Relaxed structures: amorphous SiO2/HfO2 with an oxide layer of 75% Ta and 25% Po

Each slab has the added oxide between SiO2 below and HfO2 above. Learned potentials melted, quenched and relaxed it. DFT then relaxed only its middle, for up to 12 steps.

A slab (Hf24O115Po2Si24Ta6), relaxed in r2SCAN:
171
Lattice="10.5 0 0 0 10.5 0 0 0 30" pbc="T T F"
O 0.493 5.216 5.27
O 2.573 7.153 5.458
O 10.473 7.84 5.713
O 10.097 2.412 5.873
Si 1.056 6.641 5.895
O 5.292 7.533 5.977
O 3.752 9.564 6.01
O 7.954 8.522 6.123
Si 0.107 3.94 6.262
O 7.368 5.939 6.337
Si 3.743 7.962 6.31
O 5.491 1.182 6.476
Si 6.806 7.455 6.593
O 10.063 10.273 6.6
O 2.925 1.389 6.749
Si 9.496 8.738 6.665
Si 4.159 0.345 6.902
O 8.011 1.134 7.01
Si 9.605 1.288 6.982
O 1.523 3.655 6.966
O 6.892 3.44 7.13
O 9.396 4.462 7.199
Si 6.64 1.864 7.407
Si 7.82 4.749 7.363
O 1.114 6.364 7.487
Si 2.595 2.684 7.639
O 3.295 7.754 7.874
O 3.906 3.559 7.958
O 6.683 7.696 8.205
O 9.544 8.254 8.226
O 5.128 5.672 8.426
O 4.412 10.347 8.438
O 10.08 1.79 8.476
Si 2.109 6.927 8.619
O 7.615 5.301 8.881
O 6.284 1.548 8.973
O 2.072 2.208 9.075
Si 4.027 4.717 9.079
Si 6.416 6.373 9.089
O 0.852 10.277 9.235
O 2.725 5.622 9.39
Si 0.07 8.857 9.4
Si 0.716 1.372 9.54
O 1.298 7.838 9.617
Si 5.187 0.557 9.658
O 4.673 4.07 10.43
O 4.281 1.472 10.644
O 6.269 6.765 10.638
O 5.816 9.902 10.621
O 9.739 8.935 10.757
O 0.109 1.69 11.015
Si 4.942 2.788 11.397
O 6.445 2.28 11.796
O 8.596 6.967 11.941
O 8.13 0.184 11.986
O 0.717 7.137 12.044
Po 8.778 2.116 12.109
Si 6.987 6.901 12.086
Si 9.836 7.987 12.068
Po 6.221 10.271 12.553
O 1.935 4.565 12.694
O 4.125 2.985 12.762
O 6.476 8.287 12.814
O 6.624 5.561 12.913
Ta 1.674 6.316 13.444
O 9.84 8.904 13.386
Si 2.754 3.407 13.506
O 1.868 2.055 13.699
O 9.227 1.538 13.958
O 3.469 6.63 14.01
O 7.828 3.569 14.223
O 1.733 8.369 14.316
Si 7.184 5.091 14.387
O 0.403 6.05 14.678
Si 0.304 9.131 14.694
O 8.215 6.23 14.826
O 0.582 0.189 14.899
Si 0.772 1.8 14.876
O 3.138 4.04 14.934
O 0.046 3.29 15.037
Si 8.128 2.195 15.099
O 6.82 1.212 15.235
O 4.637 9.715 15.199
O 5.942 4.759 15.347
Ta 3.47 8.14 15.513
Ta 4.209 5.291 15.928
O 4.987 7.116 16.003
O 10.054 8.487 15.951
Hf 9.609 6.562 16.22
Ta 5.569 0.298 16.525
O 1.382 1.987 16.454
O 2.684 6.387 16.481
O 4.285 1.754 16.569
O 8.772 2.342 16.581
O 2.561 9.006 16.822
Ta 0.103 3.492 16.962
O 6.773 9.383 17.04
O 8.429 5.123 17.112
O 0.514 5.285 17.134
O 4.091 4.528 17.622
Hf 2.911 1.738 17.996
O 9.119 7.311 18.244
O 4.202 10.4 18.221
O 6.412 0.988 18.295
O 1.65 3.484 18.432
Hf 2.536 5.698 18.543
O 9.037 0.256 18.57
O 9.572 3.403 18.582
O 3.835 7.298 18.642
O 1.327 7.389 18.627
Hf 7.949 8.987 18.626
O 1.581 0.311 18.677
O 6.677 7.108 18.694
O 6.877 3.856 18.758
Ta 7.86 5.593 18.841
Hf 8.049 2.027 18.923
Hf 2.67 9.002 18.881
O 4.144 2.175 19.627
Hf 5.296 0.326 19.983
Hf 0.046 0.238 20.087
Hf 5.325 3.789 20.097
O 4.081 5.366 20.113
O 9.291 5.522 20.094
Hf 5.183 7.223 20.091
Hf 10.485 7.276 20.066
Hf 0.333 3.583 20.173
O 9.394 8.946 20.244
O 6.684 9.226 20.247
O 1.375 5.441 20.402
O 4.15 9.094 20.382
O 9.383 1.944 20.475
O 1.416 1.984 20.628
O 6.631 1.984 20.573
O 6.603 5.526 20.592
O 1.388 9.015 20.573
O 0.252 0.259 22.198
O 5.502 0.262 22.202
O 0.254 3.76 22.194
O 5.502 3.765 22.205
O 0.251 7.259 22.195
O 5.501 7.262 22.205
O 2.782 0.258 22.402
O 8.032 0.258 22.389
O 2.783 3.757 22.399
O 8.032 3.758 22.39
O 2.782 7.26 22.4
O 8.029 7.256 22.396
Hf 1.669 2.008 22.684
Hf 6.917 2.007 22.68
Hf 1.67 5.508 22.68
Hf 6.915 5.506 22.688
Hf 1.668 9.007 22.683
Hf 6.917 9.008 22.682
Hf 4.256 0.258 23.79
Hf 9.503 0.256 23.78
Hf 4.254 3.758 23.791
Hf 9.505 3.755 23.779
Hf 4.254 7.258 23.792
Hf 9.506 7.255 23.781
O 0.3 2.011 24.154
O 3.109 2.008 24.216
O 5.552 2.011 24.157
O 8.359 2.006 24.203
O 0.301 5.505 24.151
O 3.109 5.509 24.211
O 5.552 5.509 24.166
O 8.36 5.504 24.209
O 0.301 9.004 24.155
O 3.111 9.009 24.215
O 5.554 9.011 24.161
O 8.36 9.009 24.204

A slab (Hf24O115Po2Si24Ta6), relaxed in r2SCAN:
171
Lattice="10.5 0 0 0 10.5 0 0 0 30" pbc="T T F"
O 1.396 0.926 5.393
O 4.021 1.155 5.434
O 2.792 8.955 5.439
O 6.609 2.054 5.588
O 0.823 3.657 5.698
O 9.337 1.757 5.84
Si 2.76 0.124 5.853
O 4.261 6.503 5.89
O 4.731 3.863 5.963
Si 0.438 2.083 6.083
Si 5.057 2.26 6.121
O 1.676 6.366 6.287
Si 2.963 7.455 6.27
O 9.622 5.495 6.499
Si 7.914 2.068 6.593
Si 0.707 5.04 6.636
Si 5.08 5.308 6.688
O 6.716 5.609 6.7
O 8.079 3.522 7.297
Si 8.201 5.135 7.269
O 2.84 0.066 7.472
O 0.707 1.94 7.665
O 5.08 1.998 7.733
O 3.342 8.028 7.747
O 7.493 1.018 7.784
O 5.368 9.921 8.047
O 1.086 4.467 8.149
O 4.499 5.243 8.217
Si 3.788 9.513 8.24
Si 6.01 0.874 8.463
O 8.447 5.785 8.726
Si 0.792 3.009 8.868
O 2.168 2.512 9.519
Si 4.669 5.199 9.797
O 3.672 9.437 9.875
O 6.062 1.171 10.04
O 10.286 3.321 10.11
O 6.207 5.461 10.166
Si 7.788 5.677 10.189
O 4.291 3.772 10.426
O 3.688 6.285 10.433
O 5.942 8.214 10.707
Si 3.028 2.845 10.808
O 8.2 7.045 10.916
O 8.274 4.45 11.14
Si 4.559 8.951 11.156
O 3.687 1.489 11.315
Si 5.255 1.141 11.445
Si 9.742 3.87 11.564
O 1.575 6.792 11.809
Si 7.159 7.961 11.753
O 2.03 3.449 11.929
Si 3.169 6.598 11.942
O 5.169 10.161 12.024
O 3.759 8.076 12.235
O 7.908 9.296 12.263
O 10.327 5.133 12.477
O 5.91 2.11 12.555
O 9.545 2.653 12.586
O 9.967 7.923 12.823
Si 0.401 6.635 12.886
O 3.613 5.479 13.017
O 6.638 7.095 13.047
O 10.062 0.138 13.142
Si 9.188 9.275 13.288
Po 6.753 5.176 13.715
Si 10.056 1.644 13.781
Po 2.301 3.87 13.914
Si 5.378 2.066 14.108
O 3.986 2.889 14.218
O 1.006 2.15 14.299
O 1.031 6.607 14.386
O 5.235 0.593 14.672
O 8.721 9.109 14.802
O 6.537 2.935 14.87
O 8.313 5.551 14.858
O 8.932 1.682 14.976
O 5.654 5.559 15.331
O 4.143 8.334 15.282
O 2.894 5.564 15.782
Si 1.455 6.348 15.953
O 3.266 0.102 16.147
Ta 4.459 6.711 16.18
Ta 5.082 9.839 16.193
O 7.004 0.064 16.292
O 0.21 10.392 16.34
Ta 7.611 2.047 16.358
O 0.275 5.399 16.483
Hf 8.863 9.644 16.668
Hf 8.867 5.688 16.771
O 5.972 8.02 16.791
O 1.903 7.542 16.958
Ta 1.768 0.585 17.098
O 8.583 3.587 17.086
O 9.057 7.701 17.107
O 2.217 2.394 17.406
O 5.936 2.355 17.396
O 8.596 1.111 17.773
O 4.499 6.372 18.026
O 4.949 9.91 18.095
O 7.847 6.042 18.588
O 2.306 10.025 18.57
O 0.516 1.383 18.835
O 0.193 6.581 18.947
Hf 5.606 8.011 18.851
O 7.491 9.036 18.907
O 10.493 9.124 18.911
Hf 9.258 2.648 19.048
O 0.465 3.833 19.018
O 3.803 3.948 19.024
Hf 1.77 7.943 18.969
Ta 5.442 2.728 19.178
O 3.854 1.543 19.341
O 7.3 3.465 19.265
Hf 9.044 7.702 19.333
Ta 2.121 2.611 19.4
O 3.735 8.214 19.543
O 6.118 1.315 20.21
O 2.176 6.353 20.337
O 5.763 6.454 20.335
Hf 3.683 10.182 20.27
O 9.025 1.137 20.432
Hf 7.399 5.127 20.431
Hf 3.969 5.443 20.409
Hf 0.301 10.497 20.425
Hf 0.356 5.255 20.473
Hf 7.396 10.361 20.493
O 1.984 1.214 20.768
O 5.593 9.273 20.822
O 2.095 3.893 20.92
O 9.18 3.857 20.852
O 5.504 3.956 20.89
O 9.027 6.369 20.859
O 1.893 9.126 20.903
O 9.078 9.102 20.968
O 0.32 5.048 22.555
O 3.824 5.046 22.557
O 7.318 5.048 22.557
O 0.316 10.297 22.555
O 3.826 10.297 22.558
O 7.315 10.298 22.558
O 0.32 2.517 22.745
O 3.822 2.516 22.747
O 7.324 2.518 22.748
O 0.316 7.769 22.759
O 3.819 7.768 22.756
O 7.314 7.767 22.757
Hf 2.072 3.631 23.033
Hf 5.572 3.634 23.033
Hf 9.071 3.632 23.035
Hf 2.067 8.879 23.04
Hf 5.567 8.884 23.045
Hf 9.064 8.88 23.042
Hf 0.318 1.045 24.139
Hf 3.82 1.045 24.14
Hf 7.32 1.046 24.142
Hf 0.317 6.291 24.145
Hf 3.818 6.292 24.145
Hf 7.314 6.292 24.146
O 2.067 4.992 24.511
O 5.569 4.994 24.515
O 9.068 4.994 24.513
O 2.068 10.245 24.512
O 5.568 10.249 24.521
O 9.065 10.246 24.515
O 2.069 2.187 24.558
O 5.571 2.192 24.56
O 9.072 2.19 24.564
O 2.068 7.435 24.568
O 5.565 7.439 24.574
O 9.064 7.436 24.569

A slab (Hf24O115Po2Si24Ta6), relaxed in r2SCAN:
171
Lattice="10.5 0 0 0 10.5 0 0 0 30" pbc="T T F"
O 1.267 0.123 5.376
O 2.345 2.781 5.548
O 0.49 7.967 5.48
O 6.557 0.323 5.57
O 9.202 10.196 5.617
O 3.813 0.568 5.688
O 9.549 5.747 5.868
Si 0.176 9.542 5.948
Si 2.338 1.19 6.005
O 1.743 5.409 6.033
O 5.148 8.707 5.976
O 7.135 4.186 6.194
Si 5.132 10.328 6.233
O 4.388 4.452 6.261
Si 0.481 6.482 6.266
O 7.004 6.656 6.289
Si 2.765 4.144 6.403
Si 7.849 10.387 6.501
Si 8.097 5.47 6.569
Si 6.256 7.944 6.908
Si 5.749 4.013 7.084
O 7.51 8.94 7.172
O 1.971 1.234 7.589
O 5.652 2.505 7.638
O 0.181 9.492 7.562
O 7.8 0.941 7.762
O 0.517 6.892 7.84
O 5.297 0.058 7.859
O 2.685 3.723 7.973
O 8.501 5.274 8.145
O 5.387 7.601 8.238
Si 6.307 1.23 8.41
O 5.978 4.854 8.475
Si 0.326 8.301 8.63
Si 2.272 2.344 8.718
Si 5.242 6.214 9.13
O 1.786 8.584 9.298
O 0.904 2.487 9.526
O 3.445 1.751 9.684
Si 9.143 5.019 9.658
O 3.74 5.826 9.688
O 9.678 8.627 9.737
O 8.962 3.367 9.843
O 6.493 1.258 9.986
O 0.043 5.567 10.188
Si 10.076 2.361 10.43
O 9.691 0.769 10.521
O 5.863 6.716 10.523
O 8.198 5.783 10.767
Si 2.119 8.773 10.849
Si 9.838 9.719 10.957
Si 3.465 1.013 11.138
O 3.276 9.885 11.057
Si 3.053 5.768 11.163
O 2.214 4.378 11.319
O 2.31 7.245 11.434
Si 6.324 0.835 11.534
Si 6.884 6.136 11.586
O 0.795 9.353 11.601
O 6.286 9.713 11.736
O 4.837 1.34 11.924
O 0.023 2.928 11.906
O 2.282 1.695 11.968
O 8.793 9.274 12.088
Si 1.61 3.137 12.211
O 7.557 1.403 12.405
O 6.442 4.878 12.455
O 3.938 5.748 12.543
Po 10.324 6.501 12.701
O 7.144 7.343 12.686
Si 7.329 8.958 12.711
O 9.011 5.419 13.722
O 1.841 3.456 13.761
O 0.139 0.377 14.042
O 1.356 5.87 13.983
O 10.138 8.018 14.108
O 7.214 9.492 14.237
Hf 7.117 4.892 14.295
Po 8.28 1.518 14.37
O 6.947 2.982 14.396
Ta 3.428 5.998 14.375
O 9.893 3.043 14.984
O 3.566 7.689 15.008
O 5.344 5.67 15.117
Ta 0.108 9.486 15.144
Ta 0.903 4.02 15.341
O 2.933 4.972 15.844
O 1.635 8.805 16.024
O 8.044 7.402 16.132
O 6.924 0.92 16.157
O 9.082 9.861 16.209
O 7.809 4.491 16.288
Hf 7.06 9.224 16.3
O 1.813 2.715 16.361
O 10.402 5.362 16.429
O 5.147 8.889 16.799
Ta 3.287 8.507 16.897
O 3.27 0.266 16.966
O 0.616 0.541 17.002
O 5.205 3.438 16.985
Ta 8.673 5.9 17.049
Si 2.018 1.323 17.135
Hf 4.899 5.381 17.175
Ta 6.49 2.228 17.602
O 3.466 6.78 17.759
O 6.619 6.11 17.912
O 8.434 1.728 18.184
Hf 9.557 10.444 18.188
O 7.63 9.463 18.322
O 5.444 1.187 18.641
O 2.395 1.824 18.665
O 2.619 9.047 18.694
O 10.425 8.861 18.844
O 8.848 5.742 18.963
O 7.004 3.434 19.056
Hf 3.769 0.138 19.165
O 1.166 5.651 19.285
O 4.826 5.179 19.388
O 10.323 0.959 19.863
Hf 6.82 5.459 19.864
Hf 2.957 5.692 19.973
O 5.052 9.394 19.97
Hf 8.566 2.346 20.106
O 10.338 3.449 20.236
Hf 6.918 9.23 20.241
Hf 1.177 8.772 20.344
Hf 1.379 2.21 20.375
Hf 10.133 5.581 20.53
O 7.387 7.315 20.669
O 2.486 0.339 20.777
O 7.835 0.485 20.783
O 2.598 3.866 20.817
O 2.682 7.442 20.846
O 8.137 4.241 20.942
O 10.373 7.448 21.012
O 1.29 2.168 22.466
O 6.536 2.173 22.471
O 1.281 5.671 22.47
O 6.533 5.667 22.456
O 1.283 9.162 22.472
O 6.536 9.163 22.465
O 3.814 2.166 22.665
O 9.062 2.17 22.66
O 3.807 5.667 22.658
O 9.06 5.67 22.669
O 3.811 9.165 22.659
O 9.062 9.171 22.672
Hf 2.697 3.917 22.949
Hf 7.946 3.92 22.95
Hf 7.949 7.419 22.95
Hf 2.699 0.416 22.951
Hf 7.949 0.42 22.955
Hf 2.693 7.417 22.953
Hf 0.033 2.169 24.049
Hf 5.284 5.666 24.041
Hf 5.282 9.164 24.047
Hf 5.282 2.167 24.054
Hf 0.031 5.668 24.057
Hf 0.034 9.168 24.059
O 1.327 0.419 24.422
O 6.575 0.416 24.423
O 1.326 3.92 24.422
O 6.576 3.923 24.422
O 1.325 7.419 24.431
O 6.575 7.413 24.418
O 4.136 0.415 24.478
O 9.387 0.425 24.483
O 4.135 3.918 24.475
O 9.385 3.917 24.479
O 4.135 7.417 24.474
O 9.384 7.42 24.484

A slab (Hf24O115Po2Si24Ta6), relaxed in r2SCAN:
171
Lattice="10.5 0 0 0 10.5 0 0 0 30" pbc="T T F"
O 7.506 3.908 5.237
O 5.923 6.235 5.427
O 10.264 2.8 5.515
Si 8.931 3.667 6.024
Si 6.281 4.722 5.998
O 1.143 0.468 6.145
O 4.933 3.802 6.07
O 3.517 6.931 6.056
O 5.306 8.948 6.069
O 2.437 2.69 6.151
O 9.44 5.187 6.333
Si 5.055 7.336 6.293
O 4.754 1.205 6.363
Si 0.943 2.064 6.43
O 1.452 8.335 6.551
Si 3.985 2.627 6.7
O 1.377 5.684 6.876
Si 4.836 10.209 7.027
Si 2.263 7.018 7.059
Si 1.723 9.815 7.13
O 8.547 2.899 7.406
O 6.855 5.044 7.488
O 3.308 9.922 7.455
Si 10.419 5.594 7.555
O 5.298 7.05 7.88
O 0.447 2.175 8
O 3.798 2.827 8.304
O 10.167 6.987 8.331
O 5.816 10.239 8.333
Si 6.586 6.3 8.472
O 7.691 7.498 8.537
Si 9.658 3 8.585
O 2.628 7.058 8.64
O 1.031 9.946 8.551
O 10.247 4.505 8.737
Si 9.044 7.231 9.458
Si 6.67 0.128 9.65
O 8.244 10.249 9.647
O 2.227 1.352 9.896
O 6.694 1.732 9.916
Si 3.331 2.572 9.852
O 6.204 5.756 9.948
O 9.177 2.545 10.021
Si 1.377 10.467 10.024
Si 2.755 7.707 10.127
O 3.03 4.096 10.347
O 9.762 8.338 10.326
O 4.298 8.093 10.43
O 8.661 6.049 10.532
O 2.048 9.095 10.584
Si 9.241 9.762 10.844
O 0.042 0.231 10.905
Si 7.814 2.416 10.879
O 6.095 9.841 10.929
O 4.314 2.023 11.046
Si 7.274 5.446 11.129
O 2.265 6.521 11.121
O 7.327 3.868 11.364
Si 2.863 5.104 11.614
Si 4.875 9.054 11.599
O 8.149 1.584 12.216
O 8.542 9.438 12.245
O 3.942 10.193 12.252
Si 3.754 1.282 12.389
O 1.738 4.39 12.52
O 4.219 5.476 12.487
O 6.806 6.057 12.556
O 2.21 1.568 12.724
O 5.236 8.059 12.806
Si 5.35 6.487 13.148
O 4.668 1.852 13.631
O 9.849 7.534 13.557
Po 1.111 2.985 13.82
O 10.002 4.581 13.753
Po 7.228 1.835 14.118
Ta 8.564 8.943 14.082
O 7.225 10.385 14.278
Ta 0.162 6.141 14.463
O 2.034 6.039 14.709
O 2.876 3.373 14.763
O 5.187 6.397 14.769
O 9.876 9.903 14.913
Si 4.343 2.423 15.175
O 7.479 7.853 15.217
O 8.819 2 15.435
O 5.068 3.829 15.552
Hf 3.627 5.266 15.633
O 5.756 1.418 15.721
O 0.483 3.833 16.102
O 1.536 8.63 16.055
O 10.032 6.365 16.166
O 4.523 8.917 16.235
O 3.544 1.527 16.303
Hf 6.059 7.473 16.602
O 0.78 1.291 16.697
Ta 0.295 9.911 16.709
Ta 9.713 2.67 16.952
Ta 5.063 0.12 17.069
O 4.13 6.61 17.174
O 2.97 4.405 17.4
O 8.634 4.082 17.508
O 9.181 9.511 17.485
Hf 2.86 8.366 17.563
O 6.475 9.209 17.632
Hf 0.256 5.422 17.77
Hf 2.436 2.449 17.856
O 6.383 5.865 18.009
O 3.574 10.429 18.135
O 1.667 6.715 18.284
O 1.273 9.633 18.333
O 6.106 0.998 18.443
O 9.267 1.457 18.54
O 0.554 3.47 18.526
Hf 4.599 4.845 18.751
O 9.275 6.252 18.766
Hf 7.841 10.29 18.882
O 4.082 2.824 18.974
Ta 7.805 4.879 19.291
O 1.736 1.602 19.468
O 3.224 8.427 19.61
O 6.187 3.824 19.685
O 8.222 8.811 20.008
Hf 10.28 2.173 20.128
O 8.868 3.624 20.128
Hf 2.142 10.187 20.151
Hf 5.547 1.802 20.297
O 3.809 5.62 20.347
Hf 2.148 6.88 20.364
Hf 9.494 7.437 20.468
O 7.307 0.814 20.641
O 0.771 8.41 20.553
O 4.03 0.56 20.787
O 0.501 5.803 20.766
O 7.735 6.017 20.758
O 0.316 0.408 20.89
O 2.271 7.112 22.439
O 5.769 7.116 22.438
O 9.275 7.113 22.442
O 2.272 1.865 22.455
O 5.773 1.869 22.455
O 9.274 1.864 22.456
O 2.272 4.583 22.64
O 5.774 4.587 22.642
O 9.276 4.583 22.638
O 2.272 9.838 22.646
O 5.774 9.841 22.65
O 9.272 9.837 22.646
Hf 0.523 0.451 22.938
Hf 4.023 0.451 22.937
Hf 7.524 0.453 22.939
Hf 0.525 5.699 22.921
Hf 4.022 5.699 22.921
Hf 7.526 5.699 22.919
Hf 2.273 3.115 24.037
Hf 5.774 3.117 24.037
Hf 9.275 3.117 24.037
Hf 2.272 8.358 24.028
Hf 5.772 8.359 24.028
Hf 9.272 8.361 24.029
O 0.526 1.818 24.414
O 4.024 1.817 24.413
O 7.524 1.819 24.414
O 0.526 7.063 24.398
O 4.021 7.062 24.396
O 7.521 7.064 24.392
O 0.523 4.261 24.456
O 4.022 4.26 24.453
O 7.526 4.262 24.452
O 0.521 9.505 24.459
O 4.021 9.503 24.457
O 7.523 9.505 24.461

A slab (Hf24O115Po2Si24Ta6), relaxed in r2SCAN:
171
Lattice="10.5 0 0 0 10.5 0 0 0 30" pbc="T T F"
O 0.204 5.249 5.369
O 2.096 7.242 5.502
O 9.776 2.42 5.624
O 10 7.893 5.724
O 7.37 8.236 5.707
O 7.091 1.838 5.769
O 4.869 7.239 5.838
O 8.949 10.359 5.833
Si 0.604 6.722 5.989
Si 10.411 3.842 6.206
Si 8.625 1.405 6.255
Si 3.409 7.758 6.347
Si 8.78 8.806 6.306
O 4.255 3.054 6.374
O 3.461 9.398 6.371
Si 6.324 7.329 6.56
Si 5.748 2.313 6.657
O 7.015 5.874 6.749
O 1.421 3.504 6.789
O 9.135 4.276 7.118
O 5.224 0.851 7.178
Si 2.862 2.906 7.295
Si 3.783 0.12 7.402
O 2.651 1.291 7.365
O 6.499 3.457 7.529
Si 7.624 4.631 7.573
O 0.657 6.54 7.607
O 3.221 7.095 7.825
O 8.755 1.414 7.899
O 6.136 8.044 8.023
O 8.639 8.682 7.954
Si 1.826 6.92 8.648
O 3.176 3.6 8.754
Si 7.291 8.768 8.913
O 3.758 9.966 8.863
O 7.843 4.937 9.136
O 7.026 10.352 9.161
Si 8.194 0.964 9.322
O 1.6 8.38 9.342
O 2.139 5.829 9.779
Si 2.563 9.569 9.943
O 7.632 2.285 10.037
Si 2.463 4.272 10.034
O 9.406 0.306 10.132
O 0.987 3.667 10.313
Si 7.666 3.877 10.348
O 1.529 0.284 10.35
O 7.442 8.064 10.387
O 6.187 4.196 10.885
Si 0.133 0.506 11.16
O 3.507 3.964 11.237
O 8.96 4.098 11.304
O 3.309 9.116 11.291
Si 10.455 3.534 11.556
Si 4.995 3.576 11.779
O 5.21 1.961 11.911
O 10.473 1.956 11.868
Si 7.43 8.141 12.028
O 3.577 6.882 12.219
O 6.798 9.634 12.403
O 10.362 10.003 12.366
O 8.955 7.911 12.6
O 6.461 7 12.741
O 1.241 7.765 12.695
Si 2.787 8.435 12.709
O 0.509 4.372 12.832
Ta 6.109 0.767 13.128
O 5.174 4.436 13.15
Si 10.386 8.581 13.108
Ta 4.751 6.272 13.479
O 2.32 9.9 13.46
O 7.233 2.27 13.556
O 2.531 2.557 13.813
O 3.939 8.23 14.048
O 4.697 0.622 14.229
Ta 1.752 4.148 14.233
O 3.092 5.37 14.326
O 10.458 8.852 14.734
Hf 2.606 0.742 14.775
O 7.3 0.323 14.947
O 9.762 6.165 14.941
O 7.622 8.059 15.002
O 7.398 4.366 15.229
Ta 8.012 6.203 15.348
O 5.256 6.597 15.441
Ta 7.296 2.479 15.462
O 0.893 1.169 15.762
Si 7.295 9.432 15.804
O 0.984 4.074 15.942
O 2.297 7.267 15.957
Ta 4.211 8.17 15.986
O 5.693 2.252 16.34
O 5.753 9.212 16.312
O 3.142 9.865 16.335
Po 0.404 7.695 16.382
O 3.08 2.357 16.516
O 8.558 2.252 16.814
O 8.326 9.503 17.039
O 8.289 6.306 17.142
Hf 1.077 2.448 17.186
Si 4.426 2.327 17.393
Po 3.087 5.547 17.939
O 3.926 7.889 17.964
O 4.733 3.711 18.187
O 1.135 8.78 18.204
O 4.309 0.993 18.327
O 1.159 6.279 18.343
Hf 2.908 9.824 18.363
O 1.627 0.911 18.52
O 2.087 3.897 18.62
O 6.831 0.794 18.671
O 6.671 7.788 18.76
Hf 8.181 2.337 18.861
O 10.165 2.876 18.903
O 7.334 4.227 18.871
Hf 7.911 9.523 18.98
Hf 8.022 6.163 19.151
O 9.203 8.027 19.493
O 9.176 0.538 19.636
O 4.29 5.868 19.669
Hf 0.595 7.598 19.948
O 9.686 5.613 20.041
O 4.19 9.532 20.002
Hf 5.544 4.085 20.118
Hf 0.726 4.319 20.119
Hf 5.264 7.761 20.123
Hf 0.543 0.815 20.194
Hf 5.392 0.821 20.184
O 4.451 2.515 20.532
O 6.977 2.446 20.628
O 1.404 9.481 20.596
O 1.702 6.024 20.733
O 6.647 6.034 20.671
O 6.686 9.495 20.671
O 1.41 2.501 20.782
O 0.348 0.737 22.312
O 5.597 0.736 22.313
O 0.348 4.235 22.31
O 5.597 4.236 22.315
O 0.346 7.741 22.311
O 5.597 7.735 22.311
O 2.876 0.74 22.507
O 8.126 0.733 22.512
O 2.876 4.239 22.509
O 8.124 4.232 22.509
O 2.875 7.741 22.504
O 8.125 7.737 22.51
Hf 1.762 2.489 22.795
Hf 7.01 2.483 22.798
Hf 1.761 5.991 22.792
Hf 7.011 5.985 22.797
Hf 1.758 9.49 22.793
Hf 7.011 9.486 22.798
Hf 4.345 0.737 23.898
Hf 9.598 0.735 23.9
Hf 4.347 4.238 23.9
Hf 9.598 4.234 23.895
Hf 4.345 7.739 23.895
Hf 9.598 7.738 23.898
O 0.393 2.489 24.268
O 3.2 2.49 24.324
O 5.642 2.486 24.272
O 8.451 2.486 24.325
O 0.394 5.99 24.265
O 3.201 5.99 24.319
O 5.643 5.99 24.271
O 8.453 5.984 24.32
O 0.389 9.49 24.267
O 3.194 9.49 24.323
O 5.636 9.486 24.266
O 8.446 9.486 24.331
